Relaxed structures from a DFT study of BN (F-43m); in tension along [111]

They can include metastable forms, forms that only their symmetry keeps from distorting, and reference structures, such as a clean host or a free molecule. Many lattices were held, and may come from another functional.

The crystal (BN), relaxed in r2SCAN with its tensile strain held at 1% and its other strains free:
{"group": "R3m", "cell": {"a": 2.551, "c": 6.315}, "sites": [["B", "3a", 0, 0, 0], ["N", "3a", 0, 0, 0.75]]}

The crystal (BN), relaxed in r2SCAN with its tensile strain held at 2.5% and its other strains free:
{"group": "R3m", "cell": {"a": 2.548, "c": 6.409}, "sites": [["B", "3a", 0, 0, 0.0002], ["N", "3a", 0, 0, 0.7498]]}

The crystal (BN), relaxed in r2SCAN with its tensile strain held at 5% and its other strains free:
{"group": "R3m", "cell": {"a": 2.544, "c": 6.565}, "sites": [["B", "3a", 0, 0, 0.9991], ["N", "3a", 0, 0, 0.2509]]}

The crystal (BN), relaxed in r2SCAN with its tensile strain held at 7.5% and its other strains free:
{"group": "R3m", "cell": {"a": 2.54, "c": 6.722}, "sites": [["B", "3a", 0, 0, 0.0023], ["N", "3a", 0, 0, 0.7477]]}

The crystal (BN), relaxed in r2SCAN with its tensile strain held at 12.5% and its other strains free:
{"group": "R3m", "cell": {"a": 2.528, "c": 7.034}, "sites": [["B", "3a", 0, 0, 0.9873], ["N", "3a", 0, 0, 0.2627]]}

The crystal (BN), relaxed in r2SCAN with its tensile strain held at 8.75% and its other strains free:
{"group": "R3m", "cell": {"a": 2.538, "c": 6.8}, "sites": [["B", "3a", 0, 0, 0.0037], ["N", "3a", 0, 0, 0.7463]]}

The crystal (BN), relaxed in r2SCAN with its tensile strain held at 11.25% and its other strains free:
{"group": "R3m", "cell": {"a": 2.533, "c": 6.956}, "sites": [["B", "3a", 0, 0, 0.9925], ["N", "3a", 0, 0, 0.2575]]}

The crystal (BN), relaxed in r2SCAN with its tensile strain held at 10.63% and its other strains free:
{"group": "R3m", "cell": {"a": 2.534, "c": 6.917}, "sites": [["B", "3a", 0, 0, 0.0063], ["N", "3a", 0, 0, 0.7437]]}

The crystal (BN), relaxed in r2SCAN with its tensile strain held at 10% and its other strains free:
{"group": "R3m", "cell": {"a": 2.536, "c": 6.878}, "sites": [["B", "3a", 0, 0, 0.9947], ["N", "3a", 0, 0, 0.2553]]}

The crystal (BN), relaxed in r2SCAN with its tensile strain held at 9.54% and its other strains free:
{"group": "R3m", "cell": {"a": 2.537, "c": 6.849}, "sites": [["B", "3a", 0, 0, 0.9953], ["N", "3a", 0, 0, 0.2547]]}

The crystal (BN), relaxed in PBEsol with its tensile strain held at 1% and its other strains free:
{"group": "R3m", "cell": {"a": 2.548, "c": 6.309}, "sites": [["B", "3a", 0, 0, 0.9999], ["N", "3a", 0, 0, 0.7501]]}

The crystal (BN), relaxed in PBEsol with its tensile strain held at 2.5% and its other strains free:
{"group": "R3m", "cell": {"a": 2.546, "c": 6.402}, "sites": [["B", "3a", 0, 0, 0.0001], ["N", "3a", 0, 0, 0.2499]]}

The crystal (BN), relaxed in PBEsol with its tensile strain held at 5% and its other strains free:
{"group": "R3m", "cell": {"a": 2.542, "c": 6.559}, "sites": [["B", "3a", 0, 0, 0.0004], ["N", "3a", 0, 0, 0.7496]]}

The crystal (BN), relaxed in PBEsol with its tensile strain held at 7.5% and its other strains free:
{"group": "R3m", "cell": {"a": 2.539, "c": 6.715}, "sites": [["B", "3a", 0, 0, 0.0014], ["N", "3a", 0, 0, 0.7486]]}

The crystal (BN), relaxed in PBEsol with its tensile strain held at 12.5% and its other strains free:
{"group": "R3m", "cell": {"a": 2.531, "c": 7.027}, "sites": [["B", "3a", 0, 0, 0.9922], ["N", "3a", 0, 0, 0.2578]]}

The crystal (BN), relaxed in PBEsol with its tensile strain held at 8.75% and its other strains free:
{"group": "R3m", "cell": {"a": 2.537, "c": 6.793}, "sites": [["B", "3a", 0, 0, 0.9976], ["N", "3a", 0, 0, 0.2524]]}

The crystal (BN), relaxed in PBEsol with its tensile strain held at 11.25% and its other strains free:
{"group": "R3m", "cell": {"a": 2.534, "c": 6.949}, "sites": [["B", "3a", 0, 0, 0.995], ["N", "3a", 0, 0, 0.255]]}

The crystal (BN), relaxed in PBEsol with its tensile strain held at 10% and its other strains free:
{"group": "R3m", "cell": {"a": 2.535, "c": 6.871}, "sites": [["B", "3a", 0, 0, 0.9964], ["N", "3a", 0, 0, 0.2536]]}

The crystal (BN), relaxed in PBEsol with its tensile strain held at 11.87% and its other strains free:
{"group": "R3m", "cell": {"a": 2.533, "c": 6.988}, "sites": [["B", "3a", 0, 0, 0.0061], ["N", "3a", 0, 0, 0.7439]]}

The crystal (BN), relaxed in PBEsol with its tensile strain held at 10.65% and its other strains free:
{"group": "R3m", "cell": {"a": 2.534, "c": 6.912}, "sites": [["B", "3a", 0, 0, 0.9956], ["N", "3a", 0, 0, 0.2544]]}

The crystal (BN), relaxed in RPBE with its tensile strain held at 1% and its other strains free:
{"group": "R3m", "cell": {"a": 2.574, "c": 6.373}, "sites": [["B", "3a", 0, 0, 0], ["N", "3a", 0, 0, 0.75]]}

The crystal (BN), relaxed in RPBE with its tensile strain held at 2.5% and its other strains free:
{"group": "R3m", "cell": {"a": 2.572, "c": 6.468}, "sites": [["B", "3a", 0, 0, 0.9999], ["N", "3a", 0, 0, 0.2501]]}

The crystal (BN), relaxed in RPBE with its tensile strain held at 5% and its other strains free:
{"group": "R3m", "cell": {"a": 2.568, "c": 6.626}, "sites": [["B", "3a", 0, 0, 0.0008], ["N", "3a", 0, 0, 0.7492]]}

The crystal (BN), relaxed in RPBE with its tensile strain held at 7.5% and its other strains free:
{"group": "R3m", "cell": {"a": 2.564, "c": 6.784}, "sites": [["B", "3a", 0, 0, 0.0021], ["N", "3a", 0, 0, 0.7479]]}

The crystal (BN), relaxed in RPBE with its tensile strain held at 10% and its other strains free:
{"group": "R3m", "cell": {"a": 2.56, "c": 6.941}, "sites": [["B", "3a", 0, 0, 0.9951], ["N", "3a", 0, 0, 0.2549]]}

The crystal (BN), relaxed in RPBE with its tensile strain held at 8.75% and its other strains free:
{"group": "R3m", "cell": {"a": 2.562, "c": 6.862}, "sites": [["B", "3a", 0, 0, 0.0034], ["N", "3a", 0, 0, 0.7466]]}

The crystal (BN), relaxed in RPBE with its tensile strain held at 12.5% and its other strains free:
{"group": "R3m", "cell": {"a": 2.552, "c": 7.099}, "sites": [["B", "3a", 0, 0, 0.9884], ["N", "3a", 0, 0, 0.2616]]}

The crystal (BN), relaxed in RPBE with its tensile strain held at 11.25% and its other strains free:
{"group": "R3m", "cell": {"a": 2.557, "c": 7.02}, "sites": [["B", "3a", 0, 0, 0.993], ["N", "3a", 0, 0, 0.257]]}

The crystal (BN), relaxed in RPBE with its tensile strain held at 10.63% and its other strains free:
{"group": "R3m", "cell": {"a": 2.559, "c": 6.981}, "sites": [["B", "3a", 0, 0, 0.0059], ["N", "3a", 0, 0, 0.7441]]}

The crystal (BN), relaxed in RPBE with its tensile strain held at 9.56% and its other strains free:
{"group": "R3m", "cell": {"a": 2.561, "c": 6.914}, "sites": [["B", "3a", 0, 0, 0.9956], ["N", "3a", 0, 0, 0.2544]]}
